Relaxed structures: I4/mcm Mo2B(001) on Fd-3m Si(110)

2 cells of Mo2B(001) on 3 of Si(110), with [010] along [001]; the film is strained by +4.1% and −1.8% in the plane and −1.0% along its normal. The learned potential PET-MAD placed the film on the substrate, for up to three pairs of terminations. DFT then relaxed up to 6 Å on each side of the interface, with the rest of the substrate held and the rest of the film rigid, and the same atoms of each slab alone.

The interface (20 B, 6 H, 40 Mo and 72 Si atoms), relaxed in r2SCAN+rVV10:
138
Lattice="0 5.431 0 -11.5209 0 0 0 0 48" pbc="T T F"
H -11.513 2.223 6.871
H -7.673 2.223 6.871
H -3.832 2.223 6.871
H -9.589 4.58 6.871
H -5.749 4.58 6.871
H -1.909 4.58 6.871
Si -9.593 0.02 8.087
Si -5.753 0.02 8.087
Si -1.913 0.02 8.087
Si -11.513 1.355 8.088
Si -7.672 1.355 8.088
Si -3.832 1.355 8.088
Si -11.515 2.723 9.987
Si -7.675 2.723 9.987
Si -3.834 2.723 9.987
Si -9.594 4.077 9.986
Si -5.754 4.077 9.986
Si -1.914 4.077 9.986
Si -9.599 0.004 11.901
Si -5.758 0.004 11.901
Si -1.918 0.004 11.901
Si -11.517 1.359 11.9
Si -7.677 1.359 11.9
Si -3.836 1.359 11.9
Si -7.681 2.716 13.815
Si -3.84 2.716 13.815
Si 0 2.716 13.815
Si -9.601 4.073 13.815
Si -5.76 4.073 13.815
Si -1.92 4.073 13.815
Si -9.601 0 15.735
Si -5.76 0 15.735
Si -1.92 0 15.735
Si -7.681 1.358 15.735
Si -3.84 1.358 15.735
Si 0 1.358 15.735
Si -7.681 2.716 17.655
Si -3.84 2.716 17.655
Si 0 2.716 17.655
Si -9.601 4.073 17.655
Si -5.76 4.073 17.655
Si -1.92 4.073 17.655
Si -9.601 0 19.575
Si -5.76 0 19.575
Si -1.92 0 19.575
Si -7.681 1.358 19.575
Si -3.84 1.358 19.575
Si 0 1.358 19.575
Si -7.681 2.716 21.495
Si -3.84 2.716 21.495
Si 0 2.716 21.495
Si -9.601 4.073 21.495
Si -5.76 4.073 21.495
Si -1.92 4.073 21.495
Si -9.601 0 23.415
Si -5.76 0 23.415
Si -1.92 0 23.415
Si -7.681 1.358 23.415
Si -3.84 1.358 23.415
Si 0 1.358 23.415
Si -3.848 2.746 25.294
Si -0.018 2.796 25.258
Si -9.564 4.025 25.32
Si -1.961 4.093 25.3
Si -7.672 2.647 25.403
Si -5.777 4.078 25.384
Si -11.502 1.31 27.012
Si -1.915 0.012 27.2
Si -3.841 1.458 27.23
Si -9.666 5.335 27.243
Si -5.72 0.055 27.294
Si -7.741 1.313 27.389
Si -4.139 2.703 29.23
Si -1.537 4.276 29.212
Si -11.375 1.721 29.267
Si -10.415 4.838 29.485
Si -5.128 4.911 29.515
Si -7.811 2.175 29.593
Mo -9.632 1.233 31.133
Mo -5.981 3.104 31.11
Mo -0.147 3.214 31.098
Mo -3.106 4.027 31.084
Mo -6.835 0.383 31.201
Mo -0.98 0.458 31.17
Mo -4.009 1.169 31.167
Mo -8.777 3.973 31.174
B -2.095 2.214 32.142
B -7.81 2.187 32.414
B -4.92 4.846 32.426
B -10.705 4.946 32.409
Mo -9.719 3.108 33.444
Mo -8.801 0.379 33.497
Mo -2.998 0.415 33.483
Mo -5.918 1.269 33.471
Mo -0.2 1.342 33.453
Mo -3.926 3.055 33.469
Mo -6.824 3.997 33.491
Mo -1.138 3.978 33.459
B -7.825 2.193 34.611
B -10.736 4.92 34.551
B -4.912 4.896 34.577
B -2.058 2.198 34.748
Mo -6.842 0.39 35.827
Mo -1.062 0.383 35.825
Mo -9.723 1.28 35.825
Mo -3.984 1.275 35.833
Mo -5.93 3.105 35.823
Mo -0.141 3.121 35.826
Mo -8.819 3.986 35.825
Mo -3.061 4.007 35.827
B -7.821 2.193 36.994
B -2.06 2.193 36.994
B -10.702 4.907 36.998
B -4.941 4.907 36.998
Mo -8.812 0.396 38.179
Mo -3.051 0.396 38.179
Mo -5.933 1.275 38.18
Mo -0.172 1.275 38.18
Mo -9.713 3.109 38.18
Mo -3.953 3.109 38.18
Mo -6.833 3.993 38.18
Mo -1.073 3.993 38.18
B -7.822 2.192 39.325
B -2.062 2.192 39.325
B -10.7 4.909 39.324
B -4.94 4.909 39.324
Mo -6.834 0.393 40.497
Mo -1.073 0.393 40.497
Mo -9.713 1.276 40.499
Mo -3.952 1.276 40.499
Mo -5.931 3.109 40.497
Mo -0.171 3.109 40.497
Mo -8.814 3.992 40.497
Mo -3.054 3.992 40.497
B -7.823 2.192 41.155
B -2.062 2.192 41.155
B -10.702 4.906 41.157
B -4.941 4.906 41.157

The strained slab of I4/mcm Mo2B(001) alone (20 B and 40 Mo atoms), relaxed in r2SCAN+rVV10:
60
Lattice="0 5.431 0 -11.5209 0 0 0 0 23.04" pbc="T T F"
Mo -6.763 0.349 6.562
Mo -0.999 0.355 6.561
Mo -9.813 1.148 6.554
Mo -4.052 1.145 6.556
Mo -5.847 3.242 6.556
Mo -0.088 3.241 6.554
Mo -8.901 4.033 6.561
Mo -3.139 4.04 6.562
B -7.828 2.191 7.382
B -2.073 2.197 7.383
B -10.711 4.91 7.82
B -4.95 4.909 7.831
Mo -8.801 0.44 8.797
Mo -3.038 0.44 8.798
Mo -5.989 1.304 8.804
Mo -0.229 1.303 8.804
Mo -9.671 3.086 8.804
Mo -3.912 3.084 8.805
Mo -6.862 3.947 8.797
Mo -1.099 3.948 8.797
B -10.711 4.91 9.888
B -4.95 4.909 9.883
B -7.83 2.194 10.117
B -2.07 2.194 10.117
Mo -6.825 0.373 11.166
Mo -1.065 0.373 11.167
Mo -9.741 1.265 11.167
Mo -3.982 1.265 11.166
Mo -5.918 3.122 11.167
Mo -0.159 3.122 11.167
Mo -8.835 4.015 11.167
Mo -3.075 4.015 11.167
B -7.829 2.194 12.329
B -2.068 2.194 12.329
B -10.71 4.909 12.334
B -4.95 4.909 12.334
Mo -8.82 0.397 13.515
Mo -3.06 0.397 13.515
Mo -5.941 1.276 13.516
Mo -0.18 1.276 13.516
Mo -9.722 3.11 13.516
Mo -3.961 3.11 13.516
Mo -6.842 3.994 13.515
Mo -1.081 3.994 13.515
B -7.83 2.193 14.661
B -2.07 2.193 14.661
B -10.709 4.91 14.659
B -4.948 4.91 14.659
Mo -6.842 0.394 15.833
Mo -1.081 0.394 15.833
Mo -9.721 1.277 15.835
Mo -3.961 1.277 15.835
Mo -5.939 3.11 15.832
Mo -0.179 3.11 15.832
Mo -8.823 3.994 15.832
Mo -3.062 3.994 15.832
B -7.831 2.193 16.491
B -2.071 2.193 16.491
B -10.71 4.907 16.493
B -4.95 4.907 16.493

The interface (20 B, 6 H, 40 Mo and 72 Si atoms), relaxed in r2SCAN+rVV10:
138
Lattice="0 5.431 0 -11.5209 0 0 0 0 48" pbc="T T F"
H -11.513 2.223 6.853
H -7.673 2.223 6.853
H -3.832 2.223 6.853
H -9.589 4.58 6.852
H -5.749 4.58 6.852
H -1.909 4.58 6.852
Si -9.593 0.02 8.068
Si -5.753 0.02 8.068
Si -1.913 0.02 8.068
Si -11.513 1.355 8.069
Si -7.672 1.355 8.069
Si -3.832 1.355 8.069
Si -11.515 2.723 9.969
Si -7.675 2.723 9.969
Si -3.834 2.723 9.969
Si -9.594 4.077 9.967
Si -5.754 4.077 9.967
Si -1.914 4.077 9.967
Si -9.599 0.004 11.882
Si -5.758 0.004 11.882
Si -1.918 0.004 11.882
Si -11.517 1.359 11.881
Si -7.677 1.359 11.881
Si -3.836 1.359 11.881
Si -7.681 2.716 13.796
Si -3.84 2.716 13.796
Si 0 2.716 13.796
Si -9.601 4.073 13.796
Si -5.76 4.073 13.796
Si -1.92 4.073 13.796
Si -9.601 0 15.716
Si -5.76 0 15.716
Si -1.92 0 15.716
Si -7.681 1.358 15.716
Si -3.84 1.358 15.716
Si 0 1.358 15.716
Si -7.681 2.716 17.636
Si -3.84 2.716 17.636
Si 0 2.716 17.636
Si -9.601 4.073 17.636
Si -5.76 4.073 17.636
Si -1.92 4.073 17.636
Si -9.601 0 19.556
Si -5.76 0 19.556
Si -1.92 0 19.556
Si -7.681 1.358 19.556
Si -3.84 1.358 19.556
Si 0 1.358 19.556
Si -7.681 2.716 21.476
Si -3.84 2.716 21.476
Si 0 2.716 21.476
Si -9.601 4.073 21.476
Si -5.76 4.073 21.476
Si -1.92 4.073 21.476
Si -9.601 0 23.396
Si -5.76 0 23.396
Si -1.92 0 23.396
Si -7.681 1.358 23.396
Si -3.84 1.358 23.396
Si 0 1.358 23.396
Si -5.729 4.001 25.23
Si -3.782 2.741 25.305
Si -7.712 2.763 25.255
Si -9.667 4.039 25.288
Si -0.029 2.639 25.408
Si -1.891 4.144 25.386
Si -5.729 0.021 27.009
Si -7.681 1.261 27.01
Si -9.548 5.308 27.237
Si -3.911 1.487 27.275
Si -2 0.056 27.389
Si -11.459 1.348 27.47
Si -8.945 3.909 29.126
Si -2.459 3.873 29.106
Si -7.5 1.916 29.212
Si -5.757 4.703 29.182
Si -4.789 2.497 29.302
Si -11.142 2.678 29.484
B -8.199 0.108 30.332
B -2.234 0.071 30.388
Mo -6.081 1.012 31.04
Mo -9.181 1.875 31.146
Mo -7.125 3.711 31.085
Mo -4.114 4.481 31.051
Mo -0.407 1.017 31.222
Mo -3.232 1.854 31.173
Mo -1.209 3.68 31.186
Mo -10.079 4.538 31.229
B -8.061 0.087 32.177
B -2.307 0.006 32.266
B -5.201 2.774 32.372
B -10.93 2.75 32.553
Mo -4.182 0.944 33.44
Mo -6.183 4.597 33.425
Mo -9.892 0.926 33.504
Mo -7.085 1.829 33.464
Mo -1.315 1.832 33.507
Mo -8.997 3.705 33.475
Mo -3.273 3.675 33.479
Mo -0.41 4.591 33.54
B -10.912 2.761 34.575
B -5.184 2.773 34.555
B -8.025 0.044 34.746
B -2.3 0.048 34.725
Mo -6.138 0.96 35.831
Mo -0.378 0.96 35.831
Mo -9.022 1.854 35.83
Mo -3.262 1.854 35.83
Mo -7.057 3.677 35.83
Mo -1.296 3.677 35.83
Mo -9.94 4.571 35.829
Mo -4.18 4.571 35.829
B -8.038 0.05 36.949
B -2.278 0.05 36.949
B -10.919 2.765 37.037
B -5.159 2.765 37.037
Mo -9.92 0.962 38.209
Mo -4.16 0.962 38.209
Mo -7.055 1.839 38.19
Mo -1.295 1.839 38.19
Mo -9.025 3.695 38.192
Mo -3.265 3.695 38.192
Mo -6.16 4.569 38.207
Mo -0.4 4.569 38.207
B -10.919 2.765 39.35
B -5.158 2.765 39.35
B -8.041 0.051 39.395
B -2.281 0.051 39.395
Mo -6.184 1.005 40.485
Mo -0.423 1.005 40.485
Mo -9.013 1.857 40.479
Mo -3.252 1.857 40.479
Mo -7.07 3.675 40.474
Mo -1.309 3.675 40.474
Mo -9.899 4.529 40.486
Mo -4.139 4.529 40.486
B -8.043 0.049 41.181
B -2.282 0.049 41.181

The strained slab of I4/mcm Mo2B(001) alone (20 B and 40 Mo atoms), relaxed in r2SCAN+rVV10:
60
Lattice="0 5.431 0 -11.5209 0 0 0 0 24" pbc="T T F"
B -8.051 0.034 6.623
B -2.291 0.034 6.623
Mo -6.184 1.005 7.348
Mo -0.424 1.005 7.348
Mo -9.918 4.494 7.348
Mo -4.157 4.494 7.348
Mo -9.017 1.851 7.368
Mo -3.257 1.851 7.368
Mo -7.084 3.648 7.368
Mo -1.324 3.648 7.368
B -8.051 0.034 8.463
B -2.291 0.034 8.463
B -10.931 2.75 8.542
B -5.171 2.75 8.542
Mo -9.924 0.943 9.637
Mo -4.163 0.943 9.637
Mo -9.042 3.68 9.65
Mo -3.282 3.68 9.65
Mo -6.178 4.556 9.637
Mo -0.418 4.556 9.637
Mo -7.059 1.819 9.65
Mo -1.298 1.819 9.65
B -10.931 2.75 10.78
B -5.171 2.75 10.78
B -8.05 0.034 10.899
B -2.29 0.034 10.899
Mo -6.15 0.944 12.001
Mo -0.389 0.944 12.001
Mo -9.034 1.838 12.001
Mo -3.273 1.838 12.001
Mo -7.068 3.661 12
Mo -1.308 3.661 12
Mo -9.952 4.555 11.999
Mo -4.191 4.555 11.999
B -8.05 0.034 13.119
B -2.289 0.034 13.119
B -10.931 2.749 13.207
B -5.17 2.749 13.207
Mo -9.932 0.946 14.38
Mo -4.171 0.946 14.38
Mo -7.067 1.823 14.36
Mo -1.306 1.823 14.36
Mo -9.037 3.679 14.363
Mo -3.276 3.679 14.363
Mo -6.172 4.553 14.377
Mo -0.411 4.553 14.377
B -10.93 2.749 15.52
B -5.17 2.749 15.52
B -8.053 0.035 15.566
B -2.292 0.035 15.566
Mo -9.024 1.841 16.649
Mo -3.264 1.841 16.649
Mo -7.081 3.659 16.645
Mo -1.321 3.659 16.645
Mo -6.195 0.989 16.655
Mo -0.435 0.989 16.655
Mo -9.911 4.514 16.657
Mo -4.15 4.514 16.657
B -8.054 0.033 17.352
B -2.294 0.033 17.352

The interface (20 B, 6 H, 40 Mo and 72 Si atoms), relaxed in r2SCAN+rVV10:
138
Lattice="0 5.431 0 -11.5209 0 0 0 0 48" pbc="T T F"
H -11.513 2.223 7.112
H -7.673 2.223 7.112
H -3.832 2.223 7.112
H -9.589 4.58 7.112
H -5.749 4.58 7.112
H -1.909 4.58 7.112
Si -9.593 0.02 8.328
Si -5.753 0.02 8.328
Si -1.913 0.02 8.328
Si -11.513 1.355 8.329
Si -7.672 1.355 8.329
Si -3.832 1.355 8.329
Si -11.515 2.723 10.228
Si -7.675 2.723 10.228
Si -3.834 2.723 10.228
Si -9.594 4.077 10.227
Si -5.754 4.077 10.227
Si -1.914 4.077 10.227
Si -9.599 0.004 12.142
Si -5.758 0.004 12.142
Si -1.918 0.004 12.142
Si -11.517 1.359 12.141
Si -7.677 1.359 12.141
Si -3.836 1.359 12.141
Si -7.681 2.716 14.055
Si -3.84 2.716 14.055
Si 0 2.716 14.055
Si -9.601 4.073 14.055
Si -5.76 4.073 14.055
Si -1.92 4.073 14.055
Si -9.601 0 15.975
Si -5.76 0 15.975
Si -1.92 0 15.975
Si -7.681 1.358 15.975
Si -3.84 1.358 15.975
Si 0 1.358 15.975
Si -7.681 2.716 17.896
Si -3.84 2.716 17.896
Si 0 2.716 17.896
Si -9.601 4.073 17.896
Si -5.76 4.073 17.896
Si -1.92 4.073 17.896
Si -9.601 0 19.816
Si -5.76 0 19.816
Si -1.92 0 19.816
Si -7.681 1.358 19.816
Si -3.84 1.358 19.816
Si 0 1.358 19.816
Si -7.681 2.716 21.736
Si -3.84 2.716 21.736
Si 0 2.716 21.736
Si -9.601 4.073 21.736
Si -5.76 4.073 21.736
Si -1.92 4.073 21.736
Si -9.601 0 23.656
Si -5.76 0 23.656
Si -1.92 0 23.656
Si -7.681 1.358 23.656
Si -3.84 1.358 23.656
Si 0 1.358 23.656
Si -3.832 2.74 25.544
Si -5.766 4.05 25.543
Si -11.498 2.691 25.605
Si -7.707 2.728 25.578
Si -9.621 4.099 25.606
Si -1.891 4.064 25.581
Si -5.758 0.019 27.398
Si -7.694 1.311 27.448
Si -3.84 1.339 27.4
Si -1.904 0.047 27.456
Si -0.001 1.407 27.601
Si -9.597 5.388 27.597
Si -3.824 2.714 29.27
Si -5.769 4.064 29.261
Si -7.417 2.386 29.495
Si -2.179 4.412 29.511
Si -0.402 2.73 29.565
Si -9.178 4.081 29.563
B -7.729 0.721 30.849
B -1.841 0.673 30.852
B -10.55 3.41 30.854
B -4.788 3.422 30.965
Mo -5.807 1.597 31.637
Mo -2.881 2.487 31.623
Mo -6.693 4.339 31.621
Mo -3.76 5.234 31.643
Mo -0.006 1.587 31.741
Mo -8.687 2.498 31.738
Mo -0.885 4.329 31.738
Mo -9.566 5.234 31.738
B -7.65 0.699 32.818
B -1.918 0.699 32.826
B -4.787 3.415 32.781
B -10.546 3.412 32.858
Mo -9.552 1.609 34.044
Mo -3.797 1.609 33.986
Mo -6.658 2.498 33.98
Mo -0.929 2.491 34.029
Mo -8.64 4.337 34.028
Mo -2.913 4.329 33.982
Mo -5.774 5.22 33.986
Mo -0.016 5.218 34.045
B -7.651 0.705 35.214
B -1.92 0.692 35.209
B -10.545 3.413 35.204
B -4.786 3.414 35.218
Mo -5.764 1.608 36.355
Mo -0.004 1.608 36.355
Mo -8.648 2.502 36.355
Mo -2.888 2.502 36.355
Mo -6.683 4.325 36.354
Mo -0.922 4.325 36.354
Mo -9.566 5.22 36.354
Mo -3.806 5.22 36.354
B -7.664 0.698 37.484
B -1.903 0.698 37.484
B -10.545 3.413 37.49
B -4.785 3.413 37.49
Mo -9.543 1.632 38.728
Mo -3.783 1.632 38.728
Mo -6.664 2.48 38.725
Mo -0.904 2.48 38.725
Mo -8.669 4.349 38.726
Mo -2.908 4.349 38.726
Mo -5.791 5.196 38.728
Mo -0.03 5.196 38.728
B -10.55 3.413 40.05
B -4.789 3.413 40.05
B -7.673 0.7 40.058
B -1.913 0.7 40.058
Mo -5.759 1.62 40.961
Mo 0.001 1.62 40.961
Mo -8.636 2.503 40.966
Mo -2.875 2.503 40.966
Mo -6.702 4.334 40.964
Mo -0.942 4.334 40.964
Mo -9.579 5.205 40.963
Mo -3.819 5.205 40.963

The strained slab of I4/mcm Mo2B(001) alone (20 B and 40 Mo atoms), relaxed in r2SCAN+rVV10:
60
Lattice="0 5.431 0 -11.5209 0 0 0 0 23.04" pbc="T T F"
B -7.663 0.703 6.508
B -1.902 0.703 6.508
B -10.543 3.418 6.509
B -4.782 3.418 6.509
Mo -5.77 1.621 7.207
Mo -0.01 1.621 7.207
Mo -8.65 2.5 7.207
Mo -2.89 2.5 7.207
Mo -6.675 4.337 7.207
Mo -0.915 4.337 7.207
Mo -9.555 5.215 7.207
Mo -3.795 5.215 7.207
B -7.663 0.703 8.384
B -1.902 0.703 8.384
B -10.543 3.418 8.386
B -4.782 3.418 8.386
Mo -9.537 1.631 9.537
Mo -3.777 1.631 9.537
Mo -6.658 2.489 9.538
Mo -0.898 2.489 9.538
Mo -8.667 4.348 9.538
Mo -2.906 4.348 9.538
Mo -5.788 5.205 9.538
Mo -0.028 5.205 9.538
B -7.662 0.703 10.759
B -1.902 0.703 10.759
B -10.543 3.418 10.754
B -4.782 3.418 10.754
Mo -5.761 1.612 11.884
Mo -0.001 1.612 11.884
Mo -8.645 2.507 11.883
Mo -2.885 2.507 11.883
Mo -6.68 4.33 11.883
Mo -0.92 4.33 11.883
Mo -9.563 5.224 11.882
Mo -3.803 5.224 11.882
B -7.661 0.702 13.012
B -1.901 0.702 13.012
B -10.543 3.418 13.018
B -4.782 3.418 13.018
Mo -9.54 1.636 14.256
Mo -3.78 1.636 14.256
Mo -6.662 2.485 14.253
Mo -0.901 2.485 14.253
Mo -8.666 4.353 14.254
Mo -2.906 4.353 14.254
Mo -5.788 5.2 14.256
Mo -0.028 5.2 14.256
B -7.671 0.704 15.586
B -1.91 0.704 15.586
B -10.547 3.417 15.578
B -4.787 3.417 15.578
Mo -11.517 1.624 16.489
Mo -5.757 1.624 16.489
Mo -8.633 2.507 16.495
Mo -2.873 2.507 16.495
Mo -6.699 4.338 16.492
Mo -0.939 4.338 16.492
Mo -9.576 5.21 16.492
Mo -3.816 5.21 16.492
